Relaxed surfaces of WV2C3 (P63/mmc)

Miller indices refer to the conventional cell with roughly a = 2.9 Å, c = 15.3 Å. A slab's termination, or an adsorbate's site, needn't be the most stable one. Unless it was free, the lattice is the bulk crystal's, which may come from another functional.

A (10-10) slab (30 C, 20 V and 10 W atoms), relaxed in r2SCAN:
60
Lattice="2.9205 0 0 0 15.4685 0 0 0 28.229" pbc="T T F"
C 1.46 10.153 7.682
C 1.46 13.049 7.682
W 0 11.601 8.246
V 0 8.945 8.316
V 0 14.257 8.316
C 1.46 0.065 9.024
C 1.46 7.669 9.024
V 0 1.066 9.933
V 0 6.669 9.933
C 0 10.209 9.938
C 0 12.993 9.938
W 0 3.867 9.987
C 1.46 2.503 10.664
C 1.46 5.231 10.664
V 1.46 8.871 10.77
W 1.46 11.601 10.766
V 1.46 14.332 10.77
C 0 0.009 11.582
C 0 7.725 11.582
V 1.46 1.126 12.426
W 1.46 3.867 12.413
V 1.46 6.608 12.426
C 1.46 10.221 12.448
C 1.46 12.982 12.448
C 0 2.491 13.261
C 0 5.244 13.261
V 0 8.857 13.267
W 0 11.601 13.282
V 0 14.346 13.267
C 1.46 0 14.115
C 1.46 7.734 14.115
W 0 3.867 14.947
V 0 1.123 14.962
V 0 6.612 14.962
C 0 10.225 14.968
C 0 12.978 14.968
C 1.46 2.487 15.781
C 1.46 5.248 15.781
V 1.46 8.86 15.803
W 1.46 11.601 15.816
V 1.46 14.343 15.803
C 0 7.744 16.647
C 0 15.459 16.647
V 1.46 1.137 17.459
W 1.46 3.867 17.463
V 1.46 6.598 17.459
C 1.46 10.238 17.565
C 1.46 12.965 17.565
W 0 11.601 18.243
C 0 2.475 18.291
C 0 5.259 18.291
V 0 8.8 18.296
V 0 14.403 18.296
C 1.46 7.799 19.205
C 1.46 15.403 19.205
V 0 1.211 19.913
V 0 6.523 19.913
W 0 3.867 19.983
C 1.46 2.419 20.547
C 1.46 5.315 20.547

A (10-11) slab (30 C, 20 V and 10 W atoms), relaxed in r2SCAN with the first 29 atoms held:
60
Lattice="2.9205 0 0 1.4602 15.6739 0 0 0 29.3003" pbc="T T F"
C 2.92 4.089 11.946
C 1.46 9.137 11.917
C 2.92 14.45 11.932
C 1.46 11.857 12.362
V 2.92 7.658 12.53
V 1.46 15.427 12.946
W 2.92 10.361 12.972
C 1.46 6.409 13.18
W 2.92 2.456 13.388
V 2.92 13.064 13.414
V 2.92 5.159 13.83
C 1.46 0.96 13.997
C 1.46 3.68 14.442
C 2.92 8.729 14.413
C 1.46 14.041 14.428
C 2.92 11.449 14.858
V 1.46 7.25 15.026
V 2.92 15.019 15.442
W 1.46 9.953 15.468
C 2.92 6 15.676
W 1.46 2.048 15.884
V 1.46 12.656 15.91
V 1.46 4.751 16.326
C 2.92 0.551 16.493
C 2.92 3.272 16.938
C 1.46 8.32 16.909
C 2.92 13.633 16.924
C 1.46 11.041 17.354
V 2.92 6.842 17.522
C 1.46 12.517 7.682
W 2.92 11.177 8.106
V 2.92 13.758 8.522
C 2.92 9.538 9.439
C 1.46 14.897 9.372
C 2.92 12.251 9.894
V 1.46 8.129 10.141
V 1.46 0.076 10.465
W 1.46 10.755 10.523
C 2.92 6.799 10.608
V 1.46 13.457 10.941
W 1.46 2.864 11.002
C 2.92 1.399 11.408
V 1.46 5.625 11.383
W 2.92 9.499 17.945
V 1.46 14.633 17.912
C 1.46 5.617 18.163
W 2.92 1.661 18.369
V 2.92 12.313 18.365
V 2.92 4.371 18.784
C 1.46 0.154 18.956
C 2.92 7.916 19.284
C 1.46 2.923 19.404
C 1.46 13.171 19.434
V 1.46 6.518 19.897
V 2.92 14.325 20.345
C 2.92 5.324 20.687
W 1.46 1.28 20.855
V 1.46 3.945 21.181
C 1.46 15.426 21.167
C 2.92 2.632 21.631

A (20-21) slab (54 C, 36 V and 18 W atoms), relaxed in r2SCAN with the first 54 atoms held:
108
Lattice="2.9205 0 0 1.4602 31.0401 0 0 0 28.8144" pbc="T T F"
W 1.46 3.373 11.669
V 1.46 23.906 11.656
C 2.92 15.005 11.774
V 1.46 6.103 11.892
W 1.46 26.636 11.879
V 1.46 29.366 12.102
C 1.46 9.708 12.187
C 2.92 1.931 12.397
C 1.46 12.456 12.412
C 2.92 22.713 12.404
C 2.92 4.679 12.622
V 1.46 16.06 12.706
V 2.92 8.283 12.916
W 1.46 18.79 12.929
C 2.92 30.422 13.034
W 2.92 11.013 13.14
V 1.46 21.52 13.153
V 2.92 13.743 13.363
C 1.46 25.125 13.447
C 1.46 7.09 13.665
C 2.92 17.348 13.657
C 1.46 27.873 13.672
C 2.92 20.096 13.882
V 2.92 0.437 13.967
W 2.92 3.167 14.19
V 2.92 23.7 14.177
C 1.46 14.799 14.295
V 2.92 5.897 14.413
W 2.92 26.43 14.4
V 2.92 29.16 14.623
C 2.92 9.502 14.708
C 1.46 1.725 14.918
C 2.92 12.25 14.932
C 1.46 22.507 14.925
C 1.46 4.473 15.142
V 2.92 15.854 15.227
V 1.46 8.077 15.437
W 2.92 18.584 15.45
C 1.46 30.216 15.555
W 1.46 10.807 15.66
V 2.92 21.314 15.673
V 1.46 13.537 15.883
C 2.92 24.919 15.968
C 2.92 6.884 16.185
C 1.46 17.142 16.178
C 2.92 27.667 16.193
C 1.46 19.89 16.403
V 1.46 0.231 16.487
W 1.46 2.961 16.711
V 1.46 23.494 16.697
C 2.92 14.593 16.816
V 1.46 5.691 16.934
W 1.46 26.224 16.921
V 1.46 28.954 17.144
C 1.46 12.731 7.694
W 2.92 11.428 8.223
V 2.92 14.033 8.427
C 1.46 25.443 8.692
C 1.46 28.338 8.931
C 1.46 15.24 9.184
V 2.92 24.185 9.229
W 2.92 26.846 9.369
C 2.92 9.902 9.685
V 2.92 29.494 9.664
C 1.46 22.849 9.835
C 2.92 12.643 9.921
V 2.92 16.175 10.203
V 1.46 8.55 10.495
W 2.92 18.984 10.508
C 1.46 30.711 10.482
W 1.46 11.203 10.665
V 2.92 21.781 10.673
V 1.46 13.933 10.863
C 2.92 25.314 10.942
C 2.92 7.259 11.059
C 1.46 17.564 11.054
C 2.92 28.093 11.171
C 1.46 20.292 11.289
V 1.46 0.589 11.484
C 1.46 9.304 17.303
C 2.92 1.5 17.418
C 2.92 22.33 17.437
C 1.46 12.032 17.522
C 2.92 4.282 17.645
V 1.46 15.674 17.722
V 2.92 7.814 17.919
W 1.46 18.404 17.959
W 2.92 10.615 18.08
C 2.92 29.908 18.12
V 1.46 21.14 18.157
V 2.92 13.414 18.379
C 1.46 24.718 18.369
C 2.92 16.953 18.667
C 1.46 6.747 18.758
V 2.92 0.095 18.928
C 2.92 19.748 18.89
V 2.92 23.375 19.09
W 2.92 2.748 19.219
V 2.92 5.413 19.361
C 1.46 14.348 19.369
C 1.46 1.254 19.656
C 1.46 4.149 19.892
C 1.46 22.249 19.973
V 2.92 15.574 20.178
W 2.92 18.234 20.469
V 2.92 20.914 20.579
C 1.46 16.736 20.906
C 1.46 19.644 21.134

A (10-12) slab (30 C, 20 V and 10 W atoms), relaxed in r2SCAN:
60
Lattice="2.9205 0 0 0 16.2745 0 0 0 29.1079" pbc="T T F"
C 1.46 11.8 7.677
W 0 10.414 7.902
V 0 12.91 8.674
C 0 8.605 8.988
V 1.46 7.093 9.46
C 0 5.728 9.7
C 1.46 13.924 9.673
C 0 11.221 9.831
W 1.46 9.65 10.238
V 1.46 4.377 10.312
C 0 2.94 10.683
V 0 14.637 10.868
V 1.46 12.278 11.023
C 1.46 7.819 11.354
W 0 1.137 11.711
V 0 6.306 11.766
C 1.46 15.853 11.92
C 0 13.136 12.131
C 1.46 4.973 12.166
C 1.46 10.481 12.235
V 0 3.676 12.593
W 0 8.918 12.614
C 1.46 2.081 12.979
V 1.46 13.929 13.281
V 0 11.537 13.407
C 0 7.089 13.764
W 1.46 0.271 14.095
V 1.46 5.547 14.102
C 0 14.981 14.47
C 0 4.207 14.554
C 0 9.707 14.638
C 1.46 12.344 14.554
V 1.46 2.867 15.006
W 1.46 8.142 15.013
C 0 1.324 15.344
V 0 13.151 15.701
V 1.46 10.759 15.827
C 1.46 6.332 16.129
V 0 4.738 16.515
W 0 15.769 16.494
C 1.46 3.44 16.942
C 1.46 14.206 16.873
C 0 11.552 16.977
C 1.46 8.835 17.188
V 0 2.107 17.342
W 0 7.277 17.397
C 1.46 0.594 17.754
V 1.46 12.41 18.085
V 0 10.051 18.24
C 0 5.473 18.425
V 1.46 4.037 18.796
W 1.46 15.038 18.869
C 0 13.467 19.277
C 0 2.686 19.408
C 1.46 10.764 19.435
V 1.46 1.321 19.648
C 0 16.083 20.12
V 0 11.778 20.434
W 0 14.274 21.205
C 1.46 12.888 21.431
